Relaxed surfaces of CoNi3Ge4 (Pm)

Miller indices refer to the conventional cell with roughly a = 5.3 Å, b = 3.4 Å, c = 5.8 Å, beta = 90.0°. A slab's termination, or an adsorbate's site, needn't be the most stable one. Unless it was free, the lattice is the bulk crystal's, which may come from another functional.

A (001) slab (4 Co, 16 Ge and 12 Ni atoms), relaxed in RPBE with the first 22 atoms held:
32
Lattice="5.4155 0 0 0 6.921 0 0 0 24.9076" pbc="T T F"
Ge 1.393 5.193 5.748
Ge 0.874 1.734 6.056
Ni 2.629 0.187 6.52
Ni 2.629 3.281 6.524
Co 0.038 3.745 7.016
Co 0.036 6.641 7.01
Ge 4.078 1.733 7.457
Ge 3.68 5.195 7.64
Ge 1.643 3.478 8.731
Ge 1.64 6.902 8.725
Ni 0.025 1.73 9.35
Ni 0.025 5.191 9.35
Ni 2.73 1.73 10.042
Ni 2.73 5.191 10.042
Ge 4.406 0 10.707
Ge 4.406 3.461 10.707
Ge 1.011 1.73 11.701
Ge 1.011 5.191 11.701
Ni 2.678 0 12.322
Ni 2.678 3.461 12.322
Co 5.398 0 13.012
Co 5.398 3.461 13.012
Ge 3.824 1.72 13.577
Ge 3.828 5.201 13.581
Ge 1.812 6.917 14.708
Ge 1.409 3.455 14.795
Ni 0.009 1.42 15.348
Ni 0.011 5.491 15.349
Ni 2.878 1.978 15.798
Ni 2.878 4.931 15.798
Ge 4.663 3.455 16.404
Ge 3.939 6.916 16.616

A (001) slab with H added as an adsorbate (4 Co, 16 Ge, 1 H and 12 Ni atoms), relaxed in RPBE with the first 22 atoms held:
33
Lattice="5.4155 0 0 0 6.921 0 0 0 24.9076" pbc="T T F"
Ge 3.915 6.915 5.765
Ge 4.633 3.455 5.968
Ni 2.844 1.977 6.569
Ni 2.844 4.932 6.57
Ni 5.399 1.42 7.035
Ni 5.4 5.49 7.037
Ge 1.382 3.454 7.59
Ge 1.784 6.917 7.687
Ge 3.783 1.73 8.78
Ge 3.783 5.191 8.78
Co 5.398 0 9.396
Co 5.398 3.461 9.396
Ni 2.678 0 10.086
Ni 2.678 3.461 10.086
Ge 1.011 1.73 10.707
Ge 1.011 5.191 10.707
Ge 4.406 0 11.701
Ge 4.406 3.461 11.701
Ni 2.73 1.73 12.366
Ni 2.73 5.191 12.366
Ni 0.025 1.73 13.057
Ni 0.025 5.191 13.057
Ge 1.652 3.48 13.707
Ge 1.628 6.905 13.67
Ge 3.668 5.211 14.716
Ge 3.949 1.675 14.807
Co 0.018 6.663 15.389
Co 5.37 3.699 15.467
Ni 2.624 0.13 15.906
Ni 2.701 3.309 15.975
Ge 0.899 1.71 16.284
H 4.268 3.512 16.668
Ge 1.343 5.175 16.654

A (001) slab with H added as an adsorbate (4 Co, 16 Ge, 1 H and 12 Ni atoms), relaxed in RPBE with the first 22 atoms held:
33
Lattice="5.4155 0 0 0 6.921 0 0 0 24.9076" pbc="T T F"
Ge 1.393 5.193 5.748
Ge 0.874 1.734 6.056
Ni 2.629 0.187 6.52
Ni 2.629 3.281 6.524
Co 0.038 3.745 7.016
Co 0.036 6.641 7.01
Ge 4.078 1.733 7.457
Ge 3.68 5.195 7.64
Ge 1.643 3.478 8.731
Ge 1.64 6.902 8.725
Ni 0.025 1.73 9.35
Ni 0.025 5.191 9.35
Ni 2.73 1.73 10.042
Ni 2.73 5.191 10.042
Ge 4.406 0 10.707
Ge 4.406 3.461 10.707
Ge 1.011 1.73 11.701
Ge 1.011 5.191 11.701
Ni 2.678 0 12.322
Ni 2.678 3.461 12.322
Co 5.398 0 13.012
Co 5.398 3.461 13.012
Ge 3.812 1.729 13.592
Ge 3.814 5.192 13.594
Ge 1.778 6.918 14.727
Ge 1.248 3.455 14.941
Ni 5.382 1.434 15.377
Ni 5.384 5.476 15.377
Ni 2.843 1.997 15.814
Ni 2.845 4.913 15.812
Ge 3.898 6.916 16.608
Ge 4.575 3.456 16.653
H 4.949 3.455 18.173

A (001) slab with H added as an adsorbate (4 Co, 16 Ge, 1 H and 12 Ni atoms), relaxed in RPBE with the first 22 atoms held:
33
Lattice="5.4155 0 0 0 6.921 0 0 0 24.9076" pbc="T T F"
Ge 3.915 6.915 5.765
Ge 4.633 3.455 5.968
Ni 2.844 1.977 6.569
Ni 2.844 4.932 6.57
Ni 5.399 1.42 7.035
Ni 5.4 5.49 7.037
Ge 1.382 3.454 7.59
Ge 1.784 6.917 7.687
Ge 3.783 1.73 8.78
Ge 3.783 5.191 8.78
Co 5.398 0 9.396
Co 5.398 3.461 9.396
Ni 2.678 0 10.086
Ni 2.678 3.461 10.086
Ge 1.011 1.73 10.707
Ge 1.011 5.191 10.707
Ge 4.406 0 11.701
Ge 4.406 3.461 11.701
Ni 2.73 1.73 12.366
Ni 2.73 5.191 12.366
Ni 0.025 1.73 13.057
Ni 0.025 5.191 13.057
Ge 1.655 3.469 13.681
Ge 1.652 6.913 13.685
Ge 3.715 5.196 14.796
Ge 4.296 1.734 15.138
Co 0.094 3.757 15.405
Co 0.093 6.633 15.409
Ni 2.666 0.239 15.858
Ni 2.665 3.23 15.855
Ge 1.485 5.194 16.626
Ge 0.964 1.733 16.687
H 0.619 1.737 18.212
